Relaxed point defects in ZrMgSc3N5 (Cm)

Each is one defect in a periodic cell, named by the atoms that it adds and removes. Nearby atoms may have rearranged, and its site needn't be the most stable one. Unless it was free, the lattice is the bulk crystal's, which may come from another functional.

One N vacancy (Mg8N39Sc24Zr8), relaxed in r2SCAN:
79
Lattice="-10.0783 0 -0.0187 10.06 0 -10.084 -5.03 -8.9618 5.042" pbc="T T T"
Mg 3.004 0 -9.065
Sc 1.011 -2.237 -8.081
N 5.991 -2.228 -8.089
N 0.926 0 -8.1
Sc 5.967 0 -8.029
Sc -1.043 -4.481 -7.097
Sc 3.979 -2.256 -7.085
N 4.032 -4.479 -6.998
N -1.01 -2.229 -7.012
Sc -1.006 0 -7.006
N 4.036 0 -7.002
Sc -2.999 -6.695 -6.07
N 1.978 -6.733 -6.101
N -3.065 -4.483 -6.111
Sc 2.025 -4.48 -6.06
Sc -3.012 -2.236 -6.073
N 1.978 -2.24 -6.103
N -3.066 0 -6.126
Sc 2.029 0 -6.055
N -5.011 -6.733 -5.063
N 0.033 -4.481 -5.056
N -5.005 -2.239 -5.06
N 0.027 0 -5.063
Zr -0.016 -6.726 -5.034
Zr -5.062 -4.479 -5.046
Zr -0.022 -2.263 -5.022
Zr -5.067 0 -5.034
N -1.998 -6.726 -4.052
Mg 3.008 -6.677 -4.023
Mg -2.034 -4.483 -4.031
N 3.04 -4.483 -4.04
N -1.999 -2.239 -4.049
Mg 3.006 -2.247 -4.024
Mg -2.032 0 -4.038
N 3.039 0 -4.04
N -4.083 -4.48 -3.054
Sc -4.01 -2.259 -3.051
Sc 1.032 0 -3.053
Sc -4.019 -6.725 -3.039
N 0.961 -6.734 -3.047
Sc 1.029 -4.483 -3.028
N 0.957 -2.239 -3.049
N -4.079 0 -3.049
Sc -6.073 -4.48 -2.055
Sc -6.08 0 -2.059
N -6.04 -6.733 -1.97
Sc -1.051 -6.705 -2.043
N -0.998 -4.483 -1.956
N -6.041 -2.239 -1.966
Sc -1.038 -2.237 -2.037
N -0.998 0 -1.934
N -3.052 -6.721 -1.061
N -8.095 -4.478 -1.069
N -3.052 -2.228 -1.059
N -8.104 0 -1.062
Sc -3.046 0 -1.113
Sc -8.042 -6.726 -1.031
Sc -3.005 -4.482 -1.018
Sc -8.029 -2.266 -1.028
Zr -9.983 0 -0.053
N -10.035 -6.722 -0.018
Zr -5.052 -6.699 0.02
Zr -10.092 -4.483 -0.004
N -4.997 -4.481 -0.014
N -10.041 -2.229 -0.021
Zr -5.046 -2.236 0.008
N -4.98 0 -0.014
N -7.029 -6.723 0.993
Mg -2.024 -6.715 1.018
Mg -7.064 -4.479 1.011
N -1.99 -4.479 1.002
Mg -2.022 -2.285 1.019
N -7.028 -2.236 0.99
Sc -9.04 -6.703 1.991
N -4.073 -6.723 1.993
N -9.113 -4.482 1.988
Sc -4.001 -4.478 2.014
Sc -6.068 -6.725 3.005
N -11.071 -6.723 3.076
